Relaxed point defects in BiTaNa6O8 (P2)

Each is one defect in a periodic cell, named by the atoms that it adds and removes. Nearby atoms may have rearranged, and its site needn't be the most stable one. Unless it was free, the lattice is the bulk crystal's, which may come from another functional.

One O vacancy (Bi6Na36O47Ta6), relaxed in HSE06:
95
Lattice="-9.7863 0 -5.2175 7.6936 6.6462 -5.2277 7.6936 -6.6462 -5.2277" pbc="T T T"
O 6.213 -0.675 -14.328
O 3.951 0.583 -14.291
Ta 4.429 -1.132 -13.272
Na 7.719 0.828 -13.201
Na 1.732 0.872 -13.033
O 2.951 -0.905 -12.139
O 5.536 -2.045 -12.05
O 8.871 -0.672 -11.851
O 11.151 0.658 -11.768
O 2.789 2.418 -11.621
Na 0.818 -4.061 -10.467
Na 3.752 -2.489 -10.471
Na 1.001 -0.827 -10.53
Na 12.39 -0.815 -10.504
Bi 9.502 0.896 -10.459
Bi 3.886 1.062 -10.47
Bi -2.074 -5.77 -10.436
Na -2.072 -2.536 -10.43
Bi -2.033 0.889 -10.45
Na 0.903 2.564 -10.407
Na 3.747 4.177 -10.443
Na 6.573 -0.948 -10.322
Na 6.744 2.832 -10.287
O -1.16 -4.362 -9.262
O 4.704 -4.327 -9.31
O -1.074 2.292 -9.309
O 10.474 2.286 -9.322
O 2.278 0.65 -9.183
O 7.884 0.6 -9.153
O 4.763 2.478 -9.233
O -1.403 -0.671 -9.051
O 10.201 -0.688 -9.094
O -3.686 0.643 -9.145
O -3.939 4.218 -9.141
O 7.729 -2.252 -8.867
O -3.94 -2.16 -8.887
O 1.935 -2.173 -8.889
O 4.552 -0.862 -8.876
O 1.858 4.47 -8.902
Na -3.109 -4.036 -7.928
Na 11.505 -2.717 -7.909
Na -0.013 0.827 -7.881
Na 8.637 -4.161 -7.841
Na 2.784 -4.117 -7.84
Na -5.93 -2.609 -7.827
Na -0.069 -2.556 -7.839
Na 5.713 -2.619 -7.795
Ta 2.954 -0.974 -7.841
Ta 8.658 -0.992 -7.828
Ta -3.004 -0.925 -7.831
Na 5.767 0.859 -7.849
Na -2.962 2.448 -7.839
Na 2.846 2.525 -7.837
Na 8.662 2.5 -7.831
Na -0.138 4.076 -7.823
Na 5.72 4.063 -7.787
Ta 2.787 5.707 -7.849
O -2.082 -2.186 -6.785
O 9.571 -2.241 -6.772
O 3.701 4.473 -6.788
O 9.558 4.462 -6.802
O 3.693 -2.265 -6.672
O 1.24 -0.655 -6.587
O 7.083 -0.694 -6.59
O -4.602 -0.641 -6.601
O 3.559 0.626 -6.532
O 9.383 0.605 -6.546
O -2.305 0.652 -6.515
O 0.823 -4.36 -6.367
O -4.9 2.324 -6.384
O 0.923 2.311 -6.385
O 6.805 2.274 -6.388
O 6.712 -4.37 -6.31
Na 4.684 -4.068 -5.304
Na -6.82 -0.836 -5.282
Bi 1.881 0.889 -5.261
Na 4.826 2.454 -5.255
Na 7.781 4.07 -5.304
Na 1.88 -2.519 -5.235
Na -1.019 -0.792 -5.241
Na 4.811 -0.833 -5.22
Bi -3.959 0.936 -5.223
Na -0.99 2.444 -5.159
Na 1.865 4.1 -5.245
O 2.839 2.284 -4.114
O -5.615 0.665 -3.937
O 0.238 0.653 -3.921
O 2.535 -0.666 -3.834
O -3.318 -0.636 -3.836
O 0.016 -2.181 -3.675
Ta 0.948 -0.932 -2.628
Na -1.98 0.847 -2.607
Na 3.865 0.843 -2.632
O -0.657 -0.666 -1.391
O 1.649 0.651 -1.308
